Relaxed structures from a DFT study of Sb on Ge's site at the 30° Shockley partial in Ge (Fd-3m)

They can include metastable forms and reference structures, such as a clean host or a free molecule. Learned potentials proposed many of the starting structures, and made any amorphous part.

The defect in the dipole's cell (Ge575Sb, charge +1), relaxed in r2SCAN:
576
Lattice="21.4749 -19.7064 0.976 20.3655 19.7064 -0.8394 0 0 16.0607" pbc="T T T"
Ge 12.502 9.422 -0.341
Ge 28.79 10.255 -0.287
Ge 17.217 6.139 -0.166
Ge 24.201 6.118 -0.154
Ge 26.502 6.955 -0.193
Ge 19.518 9.406 -0.159
Ge 26.497 9.406 -0.216
Ge 14.838 10.237 -0.225
Ge 21.831 10.244 -0.188
Ge 14.873 12.707 -0.192
Ge 24.175 13.522 -0.151
Ge 21.942 2.853 -0.057
Ge 17.276 3.681 -0.096
Ge 24.249 3.667 -0.087
Ge 19.539 6.949 -0.143
Ge 21.861 12.702 -0.124
Ge 17.213 13.522 -0.13
Ge 24.208 15.979 -0.078
Ge 17.277 15.984 -0.046
Ge 19.614 16.822 -0.03
Ge 19.745 -0.42 0.086
Ge 15.199 0.402 0.072
Ge 22.044 0.398 0.062
Ge 12.934 -0.43 0.153
Ge 12.972 -2.9 0.286
Ge 26.89 -2.866 0.267
Ge 29.326 -6.948 0.425
Ge 10.753 -6.301 0.458
Ge 31.66 -6.089 0.526
Ge 10.743 -3.895 0.458
Ge 31.666 -3.593 0.465
Ge 8.416 -7.021 0.581
Ge 6.145 -2.891 0.701
Ge 34.037 -2.831 0.878
Ge 6.204 -0.405 0.878
Ge 3.948 0.432 0.976
Ge 41.292 -0.415 1.109
Ge 39.007 0.422 1.172
Ge 4.232 2.89 1.203
Ge 34.262 -0.383 1.349
Ge 6.601 3.69 1.282
Ge 6.646 6.157 1.368
Ge 34.564 3.768 1.495
Ge 34.587 6.207 1.539
Ge 8.995 6.941 1.579
Ge 11.341 10.271 1.64
Ge 32.26 2.999 1.717
Ge 13.703 6.133 1.745
Ge 29.964 7.009 1.67
Ge 23.087 9.348 1.716
Ge 29.951 9.447 1.693
Ge 9.6 -0.652 1.792
Ge 11.431 2.809 1.752
Ge 13.751 3.667 1.831
Ge 27.675 6.149 1.801
Ge 16.032 6.953 1.824
Ge 16 9.418 1.799
Ge 18.322 10.247 1.819
Ge 25.365 10.236 1.807
Ge 25.322 12.686 1.834
Ge 18.454 2.856 1.936
Ge 25.422 2.859 1.924
Ge 20.769 3.668 1.941
Ge 27.714 3.695 1.859
Ge 20.706 6.125 1.871
Ge 23.033 6.903 1.861
Ge 18.36 12.708 1.888
Ge 20.68 13.547 1.869
Ge 30.092 -0.394 2.018
Ge 25.554 0.404 2.017
Ge 20.748 16.003 1.971
Ge 23.078 16.815 1.954
Ge 16.285 -0.423 2.134
Ge 23.253 -0.42 2.059
Ge 11.749 0.382 2.133
Ge 18.585 0.402 2.091
Ge 18.764 -16.812 2.193
Ge 21.087 -15.983 2.172
Ge 21.138 -13.525 2.247
Ge 21.068 -3.691 2.209
Ge 16.422 -2.878 2.225
Ge 23.38 -2.874 2.213
Ge 16.528 -12.686 2.306
Ge 23.464 -12.707 2.264
Ge 16.527 -10.237 2.332
Ge 23.48 -10.245 2.296
Ge 18.838 -9.419 2.292
Ge 25.809 -9.432 2.344
Ge 18.814 -6.965 2.279
Ge 25.797 -6.968 2.323
Ge 14.175 -6.165 2.346
Ge 21.126 -6.147 2.268
Ge 14.129 -3.712 2.291
Ge 28.084 -3.681 2.319
Ge 28.126 -6.147 2.404
Ge 9.585 -3.009 2.432
Ge 30.404 -2.821 2.398
Ge 32.241 0.643 2.358
Ge 30.488 -10.279 2.51
Ge 11.902 -9.46 2.456
Ge 11.885 -7.022 2.479
Ge 32.838 -6.949 2.57
Ge 7.266 -6.213 2.61
Ge 7.28 -3.774 2.653
Ge 35.186 -6.161 2.78
Ge 7.581 0.38 2.8
Ge 35.235 -3.694 2.868
Ge 37.603 -2.891 2.946
Ge 2.831 -0.419 2.977
Ge 0.546 0.421 3.038
Ge 37.894 -0.434 3.173
Ge 35.637 0.401 3.273
Ge 7.8 2.827 3.271
Ge 35.699 2.886 3.449
Ge 10.172 6.081 3.624
Ge 33.433 7.011 3.566
Ge 10.171 3.585 3.686
Ge 31.101 3.884 3.691
Ge 31.097 6.29 3.691
Ge 12.507 6.938 3.725
Ge 12.506 9.423 3.679
Ge 28.801 10.238 3.733
Ge 26.518 6.958 3.821
Ge 26.494 9.407 3.815
Ge 14.841 10.243 3.802
Ge 14.863 12.715 3.83
Ge 14.94 2.846 3.884
Ge 28.873 2.887 3.865
Ge 17.263 3.662 3.924
Ge 24.255 3.67 3.931
Ge 17.194 6.119 3.853
Ge 24.215 6.127 3.876
Ge 19.526 6.905 3.881
Ge 19.358 9.354 3.865
Sb 21.845 10.235 3.867
Ge 21.861 12.871 3.9
Ge 17.2 13.527 3.899
Ge 24.222 13.544 3.87
Ge 24.237 16.001 3.935
Ge 28.906 0.417 3.998
Ge 21.95 2.856 3.96
Ge 17.262 15.988 3.981
Ge 19.6 16.816 4.001
Ge 19.794 -0.417 4.088
Ge 26.641 -0.418 4.079
Ge 15.071 0.395 4.122
Ge 22.093 0.402 4.065
Ge 22.219 -16.813 4.172
Ge 17.635 -15.978 4.226
Ge 24.56 -15.985 4.195
Ge 17.594 -3.696 4.232
Ge 24.559 -3.697 4.245
Ge 19.897 -2.872 4.205
Ge 12.763 -0.459 4.232
Ge 17.672 -13.522 4.293
Ge 24.619 -13.524 4.275
Ge 19.987 -12.701 4.265
Ge 26.958 -12.714 4.341
Ge 19.994 -10.243 4.296
Ge 15.37 -9.421 4.349
Ge 22.313 -9.426 4.3
Ge 15.347 -6.972 4.341
Ge 22.292 -6.968 4.285
Ge 24.614 -6.155 4.314
Ge 17.652 -6.15 4.288
Ge 12.972 -2.905 4.309
Ge 26.874 -2.865 4.286
Ge 13.073 -10.265 4.431
Ge 26.984 -10.244 4.366
Ge 29.332 -6.948 4.439
Ge 29.322 -9.431 4.488
Ge 10.704 -6.173 4.484
Ge 31.67 -6.093 4.538
Ge 10.684 -3.71 4.491
Ge 31.685 -3.6 4.473
Ge 8.411 -7.022 4.601
Ge 6.198 -2.913 4.708
Ge 6.405 -0.448 4.824
Ge 34.074 -2.854 4.876
Ge 4.101 0.411 4.941
Ge 32.312 0.637 4.924
Ge 41.226 -0.418 5.172
Ge 38.94 0.418 5.246
Ge 4.255 2.881 5.207
Ge 34.449 -0.422 5.255
Ge 6.616 3.681 5.277
Ge 6.655 6.151 5.373
Ge 34.587 3.777 5.477
Ge 34.595 6.213 5.548
Ge 32.293 2.989 5.599
Ge 9 6.94 5.59
Ge 29.959 7.015 5.739
Ge 29.951 9.451 5.739
Ge 11.34 10.272 5.657
Ge 11.4 2.792 5.783
Ge 13.693 6.121 5.767
Ge 27.669 6.152 5.83
Ge 16.025 6.945 5.848
Ge 15.998 9.411 5.828
Ge 25.361 10.233 5.845
Ge 30.267 -0.367 5.925
Ge 13.733 3.649 5.853
Ge 27.708 3.698 5.869
Ge 20.709 6.126 5.906
Ge 23.035 6.904 5.893
Ge 18.321 10.241 5.905
Ge 18.365 12.703 5.898
Ge 25.316 12.682 5.877
Ge 18.459 2.857 5.951
Ge 25.417 2.86 5.951
Ge 20.772 3.669 5.956
Ge 23.086 9.349 6.012
Ge 20.685 13.546 5.951
Ge 20.756 16.003 5.994
Ge 23.089 16.816 5.967
Ge 16.322 -0.424 6.099
Ge 23.225 -0.421 6.109
Ge 18.613 0.403 6.073
Ge 25.515 0.405 6.083
Ge 18.753 -16.814 6.218
Ge 21.079 -15.982 6.195
Ge 21.065 -3.692 6.227
Ge 16.427 -2.879 6.231
Ge 23.375 -2.875 6.231
Ge 21.134 -13.523 6.266
Ge 16.533 -12.682 6.315
Ge 23.46 -12.701 6.282
Ge 16.529 -10.233 6.347
Ge 23.48 -10.24 6.312
Ge 18.839 -9.417 6.309
Ge 18.811 -6.964 6.299
Ge 25.805 -6.96 6.337
Ge 21.124 -6.148 6.286
Ge 14.135 -3.715 6.313
Ge 28.102 -3.663 6.329
Ge 11.574 0.356 6.256
Ge 11.903 -9.464 6.443
Ge 25.811 -9.425 6.361
Ge 11.889 -7.027 6.443
Ge 14.181 -6.168 6.354
Ge 28.137 -6.134 6.415
Ge 30.435 -2.803 6.398
Ge 30.489 -10.281 6.525
Ge 32.832 -6.948 6.592
Ge 7.258 -6.219 6.634
Ge 9.553 -2.998 6.583
Ge 7.257 -3.782 6.705
Ge 35.177 -6.156 6.81
Ge 35.221 -3.686 6.904
Ge 2.901 -0.416 6.936
Ge 7.394 0.417 6.928
Ge 37.581 -2.882 6.976
Ge 0.613 0.421 7.01
Ge 37.742 -0.413 7.241
Ge 9.529 -0.646 7.258
Ge 7.764 2.85 7.306
Ge 35.44 0.45 7.357
Ge 35.656 2.916 7.473
Ge 10.162 6.085 7.644
Ge 33.437 7.012 7.58
Ge 10.153 3.591 7.708
Ge 31.159 3.698 7.69
Ge 31.145 6.161 7.697
Ge 12.5 6.938 7.743
Ge 12.502 9.421 7.696
Ge 26.502 6.956 7.842
Ge 26.496 9.406 7.848
Ge 14.837 10.237 7.824
Ge 28.789 10.255 7.754
Ge 14.873 12.707 7.841
Ge 29.074 0.443 7.95
Ge 14.961 2.85 7.896
Ge 28.872 2.89 7.874
Ge 17.276 3.681 7.937
Ge 17.217 6.139 7.87
Ge 24.201 6.119 7.91
Ge 19.54 6.949 7.904
Ge 19.519 9.406 7.891
Ge 21.832 10.243 7.927
Ge 21.861 12.702 7.926
Ge 17.213 13.522 7.913
Ge 24.175 13.522 7.896
Ge 21.942 2.853 7.98
Ge 24.248 3.668 7.954
Ge 17.277 15.983 7.987
Ge 24.208 15.979 7.958
Ge 19.614 16.822 8.018
Ge 19.744 -0.42 8.117
Ge 26.767 -0.415 8.06
Ge 15.199 0.402 8.103
Ge 22.043 0.398 8.094
Ge 22.235 -16.813 8.18
Ge 17.614 -15.981 8.246
Ge 24.573 -15.987 8.2
Ge 17.585 -3.694 8.25
Ge 19.888 -2.874 8.222
Ge 12.934 -0.43 8.184
Ge 17.662 -13.522 8.311
Ge 24.625 -13.526 8.283
Ge 19.981 -12.702 8.283
Ge 19.995 -10.243 8.312
Ge 22.314 -9.424 8.316
Ge 22.298 -6.965 8.3
Ge 17.641 -6.149 8.305
Ge 24.621 -6.149 8.327
Ge 24.567 -3.69 8.258
Ge 12.972 -2.901 8.317
Ge 26.89 -2.866 8.297
Ge 26.965 -12.722 8.351
Ge 13.055 -10.248 8.448
Ge 26.985 -10.25 8.379
Ge 15.365 -9.428 8.366
Ge 15.336 -6.978 8.36
Ge 29.322 -9.432 8.502
Ge 29.326 -6.948 8.455
Ge 10.753 -6.301 8.49
Ge 10.743 -3.895 8.49
Ge 31.666 -3.593 8.495
Ge 8.416 -7.021 8.617
Ge 31.66 -6.089 8.558
Ge 6.145 -2.891 8.734
Ge 34.037 -2.831 8.91
Ge 6.204 -0.405 8.909
Ge 3.948 0.432 9.009
Ge 41.293 -0.415 9.145
Ge 39.008 0.422 9.204
Ge 4.232 2.89 9.234
Ge 6.602 3.689 9.313
Ge 34.263 -0.384 9.379
Ge 6.646 6.156 9.399
Ge 34.564 3.768 9.526
Ge 34.588 6.207 9.569
Ge 8.994 6.941 9.611
Ge 32.26 2.999 9.748
Ge 29.964 7.009 9.702
Ge 29.955 9.448 9.729
Ge 11.339 10.271 9.673
Ge 9.6 -0.652 9.825
Ge 11.433 2.81 9.783
Ge 13.707 6.135 9.777
Ge 27.674 6.15 9.837
Ge 16.022 9.421 9.839
Ge 13.752 3.669 9.862
Ge 27.714 3.696 9.891
Ge 20.713 6.13 9.918
Ge 23.026 6.948 9.906
Ge 16.035 6.957 9.86
Ge 23.012 9.403 9.906
Ge 18.351 10.239 9.891
Ge 25.321 10.229 9.853
Ge 18.373 12.7 9.919
Ge 25.32 12.678 9.879
Ge 20.697 13.524 9.939
Ge 30.092 -0.394 10.048
Ge 25.554 0.402 10.049
Ge 18.456 2.858 9.969
Ge 25.423 2.856 9.96
Ge 20.769 3.674 9.974
Ge 20.753 15.983 10.01
Ge 23.076 16.812 9.99
Ge 23.253 -0.421 10.091
Ge 18.585 0.405 10.122
Ge 18.764 -16.812 10.224
Ge 21.087 -15.983 10.203
Ge 21.068 -3.692 10.239
Ge 23.38 -2.875 10.244
Ge 16.286 -0.421 10.165
Ge 11.749 0.383 10.164
Ge 21.138 -13.525 10.278
Ge 16.528 -12.686 10.336
Ge 23.464 -12.707 10.294
Ge 23.48 -10.246 10.326
Ge 18.838 -9.419 10.322
Ge 18.814 -6.965 10.309
Ge 21.126 -6.147 10.298
Ge 14.13 -3.711 10.322
Ge 28.085 -3.682 10.349
Ge 16.422 -2.877 10.255
Ge 16.528 -10.237 10.362
Ge 25.808 -9.432 10.374
Ge 25.797 -6.969 10.353
Ge 14.176 -6.164 10.377
Ge 28.126 -6.147 10.435
Ge 30.404 -2.821 10.428
Ge 32.241 0.643 10.388
Ge 30.487 -10.279 10.542
Ge 11.905 -9.46 10.488
Ge 11.886 -7.021 10.51
Ge 9.584 -3.009 10.463
Ge 32.839 -6.949 10.602
Ge 7.261 -6.215 10.643
Ge 7.279 -3.776 10.686
Ge 35.187 -6.162 10.814
Ge 7.579 0.377 10.833
Ge 35.235 -3.695 10.899
Ge 37.604 -2.893 10.979
Ge 2.83 -0.422 11.009
Ge 0.547 0.422 11.072
Ge 37.894 -0.435 11.205
Ge 35.637 0.401 11.303
Ge 7.8 2.825 11.302
Ge 35.699 2.886 11.479
Ge 33.434 7.011 11.597
Ge 10.171 3.584 11.716
Ge 31.102 3.884 11.722
Ge 10.172 6.08 11.654
Ge 31.098 6.29 11.721
Ge 12.509 9.423 11.709
Ge 12.507 6.938 11.756
Ge 26.487 9.415 11.846
Ge 14.846 10.242 11.832
Ge 28.797 10.237 11.763
Ge 14.947 2.852 11.914
Ge 28.874 2.887 11.895
Ge 17.214 6.136 11.884
Ge 24.205 6.131 11.906
Ge 19.537 6.952 11.912
Ge 26.51 6.964 11.852
Ge 19.523 9.411 11.895
Ge 21.841 10.237 11.899
Ge 14.869 12.714 11.861
Ge 21.862 12.697 11.928
Ge 17.209 13.521 11.929
Ge 24.18 13.518 11.9
Ge 28.906 0.416 12.029
Ge 21.951 2.856 11.99
Ge 17.269 3.676 11.954
Ge 24.255 3.676 11.962
Ge 17.266 15.983 12.012
Ge 24.228 15.977 11.965
Ge 19.603 16.813 12.032
Ge 19.794 -0.416 12.119
Ge 26.643 -0.421 12.109
Ge 22.093 0.402 12.095
Ge 22.22 -16.813 12.203
Ge 24.56 -15.985 12.226
Ge 19.897 -2.871 12.235
Ge 15.073 0.4 12.152
Ge 17.635 -15.978 12.257
Ge 17.672 -13.522 12.324
Ge 24.618 -13.524 12.305
Ge 19.987 -12.701 12.295
Ge 19.994 -10.243 12.326
Ge 22.313 -9.426 12.33
Ge 22.292 -6.968 12.316
Ge 24.614 -6.156 12.344
Ge 17.653 -6.149 12.318
Ge 17.595 -3.696 12.263
Ge 24.56 -3.698 12.276
Ge 12.973 -2.903 12.339
Ge 26.875 -2.868 12.316
Ge 12.766 -0.456 12.262
Ge 26.958 -12.714 12.372
Ge 26.982 -10.244 12.397
Ge 15.373 -9.421 12.38
Ge 15.348 -6.972 12.372
Ge 13.076 -10.265 12.462
Ge 29.32 -9.431 12.519
Ge 29.332 -6.948 12.469
Ge 10.705 -6.172 12.514
Ge 10.685 -3.709 12.521
Ge 31.684 -3.6 12.504
Ge 8.413 -7.022 12.631
Ge 31.669 -6.093 12.568
Ge 6.187 -2.922 12.738
Ge 34.073 -2.854 12.906
Ge 6.401 -0.456 12.854
Ge 4.1 0.41 12.971
Ge 32.312 0.637 12.954
Ge 41.227 -0.422 13.203
Ge 4.255 2.88 13.237
Ge 34.449 -0.422 13.285
Ge 38.941 0.418 13.277
Ge 6.616 3.68 13.307
Ge 6.655 6.15 13.403
Ge 34.587 3.777 13.508
Ge 32.293 2.988 13.629
Ge 34.595 6.213 13.578
Ge 8.999 6.939 13.62
Ge 11.338 10.273 13.684
Ge 11.401 2.792 13.813
Ge 13.696 6.122 13.796
Ge 29.959 7.015 13.768
Ge 16.02 9.414 13.849
Ge 29.955 9.451 13.763
Ge 13.735 3.651 13.882
Ge 27.708 3.699 13.898
Ge 20.716 6.131 13.921
Ge 27.668 6.152 13.854
Ge 16.028 6.949 13.872
Ge 23.028 6.947 13.908
Ge 23.01 9.402 13.884
Ge 18.35 10.233 13.894
Ge 25.319 10.226 13.861
Ge 18.377 12.694 13.928
Ge 25.314 12.674 13.892
Ge 20.702 13.522 13.94
Ge 30.267 -0.368 13.956
Ge 18.461 2.859 13.979
Ge 25.418 2.857 13.976
Ge 20.773 3.675 13.983
Ge 20.762 15.982 14.014
Ge 23.087 16.813 13.992
Ge 16.324 -0.423 14.129
Ge 23.225 -0.423 14.138
Ge 18.614 0.406 14.103
Ge 25.516 0.403 14.111
Ge 18.754 -16.815 14.248
Ge 21.078 -15.981 14.226
Ge 21.133 -13.523 14.297
Ge 16.534 -12.682 14.345
Ge 23.46 -12.701 14.313
Ge 23.48 -10.24 14.342
Ge 18.84 -9.418 14.34
Ge 18.812 -6.964 14.329
Ge 21.124 -6.148 14.317
Ge 14.136 -3.714 14.343
Ge 21.065 -3.693 14.257
Ge 16.427 -2.878 14.262
Ge 23.375 -2.876 14.262
Ge 11.574 0.357 14.286
Ge 16.53 -10.234 14.377
Ge 25.811 -9.425 14.392
Ge 25.805 -6.96 14.368
Ge 14.182 -6.167 14.384
Ge 28.137 -6.134 14.445
Ge 28.102 -3.663 14.36
Ge 30.435 -2.803 14.429
Ge 11.906 -9.464 14.472
Ge 11.891 -7.027 14.472
Ge 30.488 -10.281 14.554
Ge 32.833 -6.948 14.621
Ge 9.551 -2.998 14.612
Ge 7.253 -6.221 14.661
Ge 7.257 -3.785 14.733
Ge 35.178 -6.156 14.837
Ge 35.221 -3.686 14.934
Ge 37.582 -2.883 15.003
Ge 2.9 -0.419 14.965
Ge 0.614 0.423 15.037
Ge 7.393 0.415 14.956
Ge 9.529 -0.646 15.287
Ge 37.741 -0.414 15.27
Ge 7.763 2.848 15.335
Ge 35.439 0.45 15.387
Ge 35.656 2.916 15.504
Ge 33.437 7.011 15.61
Ge 10.152 3.591 15.737
Ge 31.159 3.698 15.72
Ge 10.162 6.084 15.673
Ge 31.145 6.161 15.726
Ge 12.5 6.938 15.771
Ge 14.961 2.85 15.925
Ge 28.871 2.889 15.902
Ge 29.074 0.442 15.98
Ge 26.767 -0.415 16.09
Ge 22.235 -16.812 16.209
Ge 24.573 -15.986 16.229
Ge 17.614 -15.981 16.277
Ge 17.662 -13.522 16.342
Ge 24.625 -13.525 16.313
Ge 19.98 -12.702 16.313
Ge 19.995 -10.243 16.343
Ge 22.314 -9.424 16.347
Ge 22.298 -6.965 16.33
Ge 17.641 -6.149 16.335
Ge 17.586 -3.694 16.28
Ge 24.567 -3.69 16.288
Ge 19.888 -2.874 16.252
Ge 26.965 -12.721 16.381
Ge 26.985 -10.249 16.409
Ge 15.365 -9.428 16.396
Ge 15.336 -6.978 16.39
Ge 24.62 -6.149 16.358
Ge 13.055 -10.248 16.478
Ge 29.322 -9.432 16.532
